Relaxed structures from a DFT study of an O vacancy near the interface of nitrided SiO2 on the polar faces of 4H-SiC

They can include metastable forms and reference structures, such as a clean host or a free molecule. Learned potentials proposed many of the starting structures, and made any amorphous part.

A periodic cell (C166H6N26O123Si244, charge +1, net moment 1 μB), relaxed in HSE06:
565
Lattice="10.6704 11.089 0 -11.524 11.089 0 -0.4669 -0.38 26.8402" pbc="T T T"
C -3.538 11.759 0.62
C 7.571 11.788 0.557
C -4.751 6.528 0.743
C 3.297 7.292 0.706
C 0.219 7.949 0.712
C 1.631 13.142 0.717
C -9.495 13.155 0.728
C 2.853 18.367 0.711
C -0.225 19.017 0.692
C -0.968 2.951 0.815
C -1.396 13.995 0.79
C -5.179 17.6 0.762
C 1.213 5.062 0.876
N -2.719 8.783 0.922
N 8.377 8.781 0.907
N -5.689 9.561 0.901
N 5.413 9.562 0.891
N -0.545 10.963 0.923
N 10.548 10.968 0.916
N -6.514 12.462 0.947
N 4.591 12.463 0.946
C 0.782 16.137 0.873
N -1.847 5.83 1.036
N -8.645 10.247 0.965
N 2.459 10.244 0.959
N -4.42 14.684 0.974
N 6.675 14.698 0.986
N -7.326 15.37 0.992
N 3.771 15.373 0.987
N -2.27 16.904 1.022
Si -6.074 7.85 1.303
Si 5.035 7.851 1.307
Si -1.045 9.285 1.331
Si -3.995 9.989 1.317
Si 7.11 10.003 1.275
Si 9.308 12.223 1.325
Si 1.561 19.633 1.348
Si -1.476 20.37 1.31
Si 0.765 3.336 1.444
Si 2.95 5.516 1.439
Si -3.049 7.076 1.434
Si 2.004 8.549 1.358
Si -6.958 10.755 1.393
Si 4.149 10.755 1.385
Si -9.946 11.413 1.377
Si 1.164 11.409 1.376
Si -1.785 12.206 1.353
Si -4.843 12.985 1.38
Si 6.264 12.99 1.368
Si -7.762 13.677 1.385
Si 3.348 13.675 1.388
Si 0.343 14.407 1.424
Si -2.74 15.214 1.435
Si -5.675 15.86 1.448
Si 5.421 15.869 1.437
Si 2.515 16.596 1.446
Si -3.472 18.16 1.421
Si -2.321 4.139 1.46
Si -0.158 6.251 1.494
Si -0.587 17.33 1.488
C -6.106 7.768 3.213
C 4.998 7.77 3.214
C 1.998 8.495 3.247
C -0.969 9.235 3.233
C -3.969 10.019 3.223
C 7.134 10.028 3.198
C -1.837 12.214 3.24
C 9.261 12.223 3.225
C 1.564 19.582 3.241
C -1.395 20.324 3.22
C 0.747 3.334 3.307
C -2.264 4.088 3.319
C 2.885 5.563 3.304
C -0.117 6.287 3.338
C -3.12 7.054 3.3
C -6.955 10.73 3.272
C 4.147 10.731 3.266
C -9.944 11.467 3.263
C 1.157 11.466 3.262
C -4.813 12.942 3.262
C 6.289 12.945 3.255
C -7.809 13.678 3.275
C 3.292 13.679 3.274
C 0.32 14.413 3.292
C -2.687 15.167 3.302
C -5.663 15.912 3.311
C 5.433 15.922 3.304
C 2.454 16.647 3.308
C -0.545 17.37 3.333
C -3.541 18.141 3.291
Si 0.302 1.604 3.897
Si 2.456 3.828 3.925
Si -0.548 4.559 3.939
Si -3.541 5.327 3.938
Si 4.588 6.06 3.915
Si 1.595 6.785 3.923
Si -1.407 7.535 3.924
Si -4.403 8.29 3.886
Si 6.703 8.296 3.872
Si -7.39 9.002 3.878
Si 3.715 9.003 3.879
Si 0.727 9.737 3.889
Si -2.258 10.48 3.871
Si 8.842 10.485 3.855
Si -5.249 11.226 3.901
Si 5.855 11.228 3.891
Si -8.237 11.957 3.908
Si 2.866 11.956 3.905
Si -0.122 12.689 3.899
Si -3.115 13.438 3.905
Si 7.984 13.44 3.903
Si -6.096 14.176 3.913
Si 5.005 14.18 3.907
Si 2.027 14.913 3.921
Si -0.974 15.642 3.929
Si -3.962 16.412 3.928
Si 4.155 17.148 3.916
Si 1.163 17.872 3.921
Si -1.832 18.624 3.916
Si 0.296 20.826 3.885
C 0.301 1.606 5.786
C 2.448 3.833 5.805
C -0.548 4.567 5.813
C -3.541 5.322 5.813
C 4.582 6.061 5.799
C 1.589 6.789 5.808
C -1.41 7.534 5.805
C -4.405 8.278 5.786
C 6.697 8.281 5.777
C -7.387 9 5.783
C 3.713 9.002 5.782
C 0.728 9.734 5.781
C -2.262 10.475 5.769
C 8.838 10.478 5.759
C -5.249 11.225 5.795
C 5.851 11.226 5.788
C -8.234 11.961 5.798
C 2.865 11.96 5.794
C -0.125 12.693 5.785
C -3.112 13.437 5.792
C 7.987 13.438 5.792
C -6.092 14.181 5.797
C 5.008 14.182 5.793
C 2.02 14.92 5.802
C -0.975 15.653 5.806
C -3.965 16.411 5.807
C 4.153 17.149 5.8
C 1.161 17.877 5.806
C -1.835 18.624 5.799
C 0.301 20.823 5.78
Si 0.737 3.333 6.415
Si -2.264 4.081 6.413
Si 2.878 5.561 6.421
Si -0.127 6.301 6.417
Si -3.12 7.046 6.428
Si -6.105 7.779 6.427
Si 4.997 7.782 6.422
Si 2.01 8.511 6.428
Si -0.978 9.254 6.419
Si -3.97 9.995 6.416
Si 7.131 9.997 6.41
Si -6.958 10.726 6.421
Si 4.144 10.727 6.417
Si -9.943 11.457 6.404
Si 1.157 11.457 6.403
Si -1.834 12.196 6.399
Si 9.264 12.196 6.399
Si -4.818 12.947 6.423
Si 6.281 12.947 6.421
Si -7.796 13.688 6.418
Si 3.302 13.687 6.413
Si 0.31 14.421 6.413
Si -2.69 15.171 6.41
Si -5.67 15.911 6.426
Si 5.425 15.91 6.428
Si 2.449 16.649 6.419
Si -0.555 17.39 6.413
Si -3.544 18.137 6.422
Si 1.58 19.599 6.429
Si -1.406 20.345 6.416
C -1.408 1.102 8.276
C 0.737 3.335 8.294
C -2.271 4.087 8.284
C -5.251 4.819 8.315
C 2.879 5.561 8.297
C -0.133 6.307 8.29
C -3.118 7.041 8.317
C -6.107 7.774 8.316
C 4.993 7.776 8.312
C -9.092 8.51 8.325
C 2.006 8.509 8.323
C -0.978 9.257 8.308
C -3.973 9.992 8.306
C 7.127 9.994 8.303
C -6.959 10.725 8.315
C 4.14 10.725 8.311
C -9.94 11.452 8.283
C 1.157 11.452 8.279
C -1.835 12.191 8.274
C -4.819 12.95 8.31
C 6.279 12.95 8.309
C -7.79 13.692 8.294
C 3.307 13.692 8.29
C 0.309 14.425 8.291
C -2.697 15.178 8.28
C -5.676 15.91 8.312
C 2.451 16.649 8.296
C -0.561 17.397 8.288
C -3.543 18.133 8.313
C -1.405 20.349 8.308
Si -1.004 2.835 8.866
Si -3.968 3.591 8.938
Si 1.165 5.095 8.891
Si -1.829 5.803 8.935
Si -4.827 6.543 8.949
Si -2.686 8.769 8.939
Si -5.68 9.492 8.95
Si 5.421 9.494 8.946
Si -11.64 10.983 8.937
Si -0.544 10.982 8.931
Si -3.539 11.716 8.933
Si 7.559 11.717 8.935
Si -6.527 12.453 8.941
Si 4.57 12.454 8.938
Si -9.488 13.165 8.889
Si 1.608 13.166 8.884
Si -1.432 13.926 8.862
Si -4.393 14.681 8.935
Si 0.737 16.185 8.889
Si -2.256 16.893 8.932
Si -5.252 17.635 8.945
Si -3.112 19.861 8.94
Si -7.811 7.277 8.96
Si 3.289 7.278 8.958
Si 0.293 8.019 8.951
Si -8.668 10.234 8.958
Si 2.43 10.234 8.953
Si -7.379 15.415 8.951
Si 3.716 15.414 8.95
Si -0.136 19.11 8.953
C -1.012 2.834 10.713
C -9.477 13.156 10.748
C 1.617 13.155 10.742
C -1.441 13.924 10.708
C 0.738 16.198 10.748
C -3.961 3.596 10.832
C 1.166 5.108 10.751
C -1.825 5.8 10.834
C -4.826 6.54 10.844
C -2.686 8.776 10.829
C -5.687 9.48 10.848
C 5.413 9.483 10.845
C -11.633 10.993 10.841
C -0.539 10.989 10.831
C -3.539 11.721 10.827
C 7.56 11.723 10.832
C -6.533 12.454 10.835
C 4.563 12.454 10.831
C -4.387 14.687 10.828
C -2.253 16.891 10.832
C -5.25 17.635 10.839
C -3.111 19.87 10.833
C -7.82 7.268 10.866
C 3.279 7.27 10.864
C 0.279 8.015 10.857
C -8.675 10.228 10.868
C 2.421 10.228 10.861
C -7.377 15.419 10.858
C 3.717 15.416 10.859
C -0.15 19.107 10.861
Si 0.732 3.334 11.141
Si 0.304 14.424 11.136
Si -1.389 1.144 11.435
Si -2.232 4.063 11.432
Si -3.11 7.045 11.433
Si -3.982 9.998 11.447
Si -1.817 12.232 11.424
Si -4.826 12.963 11.436
Si 6.268 12.961 11.44
Si -2.659 15.154 11.431
Si -3.534 18.138 11.433
Si -5.236 4.817 11.485
Si 2.843 5.542 11.492
Si -0.12 6.276 11.489
Si -6.115 7.747 11.498
Si 4.984 7.753 11.493
Si -9.115 8.495 11.488
Si 1.983 8.496 11.483
Si -0.982 9.277 11.463
Si 7.116 10.001 11.454
Si -6.959 10.725 11.462
Si 4.137 10.725 11.456
Si -9.934 11.485 11.504
Si 1.158 11.483 11.492
Si -7.819 13.691 11.463
Si 3.274 13.687 11.459
Si -5.659 15.913 11.477
Si 2.415 16.628 11.492
Si -0.549 17.366 11.486
Si -1.409 20.373 11.476
C 0.734 3.329 12.864
C 0.304 14.419 12.859
C -1.373 1.174 13.333
C -2.195 4.05 13.345
C -3.103 7.055 13.297
C -3.991 10.008 13.332
C 7.102 10.012 13.341
C 4.13 10.712 13.344
C -1.8 12.26 13.319
C -4.842 12.976 13.306
C 6.249 12.972 13.31
C -2.622 15.14 13.348
C -3.526 18.151 13.297
C -5.198 4.823 13.406
C 2.821 5.506 13.433
C -0.127 6.254 13.446
C -6.134 7.716 13.423
C 4.964 7.724 13.416
C -9.133 8.486 13.374
C 1.962 8.49 13.369
C -0.992 9.307 13.368
C -6.961 10.713 13.354
C -7.835 13.706 13.373
C 3.253 13.698 13.367
C -5.618 15.925 13.391
C 2.393 16.588 13.431
C -0.557 17.342 13.44
C -1.417 20.409 13.386
C -9.931 11.51 13.494
C 1.153 11.506 13.472
Si 0.356 1.842 13.889
Si -2.697 2.361 13.912
Si 2.208 3.739 13.882
Si -0.374 4.382 13.889
Si -3.435 5.325 13.916
Si -1.424 7.58 13.947
Si -7.417 8.983 13.929
Si 3.677 8.987 13.926
Si -2.294 10.551 13.917
Si 8.792 10.562 13.947
Si -5.267 11.252 13.938
Si 5.816 11.251 13.946
Si -0.075 12.929 13.877
Si -3.116 13.448 13.91
Si 1.777 14.822 13.878
Si -0.803 15.471 13.886
Si -3.858 16.423 13.916
Si -1.847 18.676 13.949
Si -4.401 8.263 13.964
Si 6.697 8.266 13.966
Si 0.703 9.748 14.049
Si -8.186 11.983 14.006
Si 2.892 11.972 13.987
Si -6.1 14.224 13.987
Si 4.982 14.205 13.999
Si -6.553 5.952 14.068
Si 4.551 5.964 14.053
Si 1.569 6.745 14.088
Si -10.383 9.749 14.065
Si 1.137 17.823 14.083
C 0.73 3.301 15.177
C 0.299 14.384 15.171
H -4.38 8.263 15.445
H 6.714 8.259 15.446
O -2.731 2.209 15.549
O -3.125 5.438 15.527
O 3.471 8.964 15.55
O -3.558 16.543 15.53
O -7.617 8.947 15.553
O -2.528 10.727 15.553
O 8.524 10.76 15.58
O 3.171 12.035 15.613
O -7.863 12.07 15.628
O -3.118 13.276 15.55
O 4.55 5.678 15.694
N -1.597 7.771 15.662
N -5.205 11.506 15.684
N 5.845 11.504 15.694
O 4.101 16.737 15.713
N -2.012 18.868 15.662
N 0.701 9.452 15.796
N -6.132 14.208 15.752
N 4.901 14.166 15.767
N 0.304 20.526 15.812
N 1.643 6.838 15.874
N 1.205 17.894 15.865
Si -3.575 11.835 16.16
Si 7.467 11.87 16.181
H 0.713 3.273 16.265
Si -8.975 8.45 16.284
Si 2.106 8.499 16.288
Si 4.573 12.529 16.298
Si -6.445 12.568 16.282
H 0.279 14.356 16.259
Si -2.092 6.306 16.413
Si -2.525 17.412 16.419
O -0.713 5.452 16.696
Si -0.637 8.783 16.683
Si -6.492 15.601 16.735
O -1.156 16.541 16.7
Si -1.048 19.87 16.691
Si 4.536 15.544 16.75
Si 0.621 6.285 17.172
Si 0.185 17.359 17.179
O -4.999 5.113 17.726
O -2.871 6.72 17.739
O 0.024 7.703 17.719
O -3.52 11.909 17.742
O -5.402 16.32 17.715
O -3.281 17.867 17.741
O -0.389 18.788 17.721
O -8.516 8.463 17.816
O 2.51 8.635 17.825
O -1.36 9.683 17.824
O 7.468 12.029 17.758
O -1.761 20.782 17.825
O -6.579 12.61 17.902
O 4.343 12.555 17.911
O -7.557 15.025 17.858
O 3.442 14.98 17.864
Si -4.218 6.289 18.493
Si -4.653 17.516 18.497
O 1.187 5.686 18.596
O -5.138 7.621 18.637
O 5.979 7.776 18.615
O 0.724 16.764 18.616
Si -7.495 13.668 18.75
O 0.333 0.637 18.773
Si 3.508 13.644 18.802
O -0.195 11.692 18.911
O -8.982 13.074 18.922
O -5.098 10.315 19.219
Si -1.139 10.409 19.241
Si -3.908 11.432 19.213
O 2.029 13.086 19.199
Si -1.493 21.583 19.195
O 6.048 10.423 19.32
Si 7.222 11.544 19.264
Si -8.625 8.86 19.357
Si 2.468 8.924 19.393
O -8.972 10.433 19.429
Si -9.773 11.839 19.546
Si -5.569 8.812 19.623
O 2.034 10.464 19.636
Si 5.559 8.911 19.693
Si 1.186 11.838 19.75
O -2.594 10.733 19.825
O 8.607 10.916 19.755
O -3.645 5.803 19.922
O 3.973 8.828 19.944
O -4.124 17.062 19.95
Si 0.716 6.395 20.012
O -7.129 8.729 19.971
Si 0.245 17.491 20.025
O -0.926 6.239 20.088
O 1.473 7.845 20.094
O -4.167 12.775 20.062
O 7.042 12.894 20.134
O -1.394 17.376 20.107
O 1.014 18.94 20.097
O -6.906 13.829 20.239
O 4.25 13.873 20.214
O -0.453 9.68 20.566
O -2.663 15.027 20.587
O -0.795 20.947 20.555
Si -2.26 5.562 20.722
Si -2.741 16.659 20.683
O -2.132 3.954 20.942
O -4.785 8.498 21.032
O 6.248 8.506 21.086
O -10.11 12.012 21.134
Si -3.578 13.815 21.188
O 0.672 11.891 21.324
Si -3.143 2.749 21.364
O 1.191 5.685 21.395
O 0.728 16.766 21.4
Si 4.759 13.697 21.731
Si -10.873 10.735 21.809
Si -6.382 13.661 21.752
Si 0.139 10.449 21.883
O -4.949 14.413 21.865
O 6.15 14.515 21.916
O 7.678 10.419 22.149
O 5.118 12.167 22.146
O -2.486 6.296 22.154
O -6.128 12.117 22.213
O -2.926 17.086 22.222
Si -4.598 9.357 22.329
O -3.656 10.69 22.357
O -2.436 1.856 22.513
Si 6.673 9.205 22.458
O -0.535 0.106 22.776
O 1.343 9.845 22.775
O -9.802 9.988 22.774
O -7.491 14.199 22.778
O 3.615 14.165 22.751
Si 1.319 5.788 22.997
O -1.091 10.403 22.978
Si 8.575 11.438 23.007
Si 0.867 16.846 23.003
O -3.369 8.547 23.229
O -5.902 9.704 23.156
O 5.405 9.809 23.249
O 7.401 8.111 23.344
Si -3.233 6.831 23.433
Si -2.569 10.16 23.437
O 1.874 4.378 23.511
O 2.341 6.94 23.468
Si 4.931 11.321 23.513
O 1.494 15.455 23.497
Si -3.768 17.646 23.461
O 1.889 18.01 23.467
O -4.691 6.21 23.614
Si -6.254 11.257 23.57
O -5.114 16.773 23.674
O -0.074 6.104 23.756
O 3.359 11.303 23.785
O -0.507 17.1 23.795
Si 3.211 3.669 24.04
O -7.774 11.249 24.025
Si 2.853 14.787 24.017
Si 2.111 10.363 24.12
Si -9.118 10.378 24.192
O 8.22 11.116 24.569
O 3.9 15.875 24.632
O 4.608 7.316 24.669
O 4.211 4.69 24.789
Si 5.313 5.866 24.833
Si -5.79 6.053 24.811
O -2.371 6.768 24.755
Si -8.204 7.54 24.831
O -6.592 7.455 24.765
Si 3.02 7.538 24.8
O -5.265 11.726 24.772
O 5.739 11.949 24.785
O -2.879 17.61 24.789
O 2.628 9.082 24.93
O -2.907 10.529 24.941
O -8.726 9.038 24.978
Si -0.946 6.091 25.115
O -10.076 11.284 25.107
O 1.169 11.274 25.056
O -8.866 13.644 25.072
O 2.332 13.692 25.099
Si -1.425 17.063 25.127
O -0.034 2.285 25.23
O -3.059 13.1 25.215
O -0.363 13.292 25.207
O -2.821 2.37 25.363
O -1.243 4.536 25.467
Si 7.196 11.952 25.525
O -1.663 15.475 25.457
Si -3.858 11.718 25.597
Si 1.418 1.705 25.694
Si 1.105 12.777 25.676
Si -1.381 2.956 25.844
Si -1.747 13.896 25.802
O 2.559 6.736 26.138
O -4.958 5.97 26.182
O -0.269 7.157 26.153
O -5.402 16.969 26.221
O 2.088 17.76 26.151
O -0.742 18.162 26.151
H 0.783 4.686 26.626
H 0.358 15.772 26.624
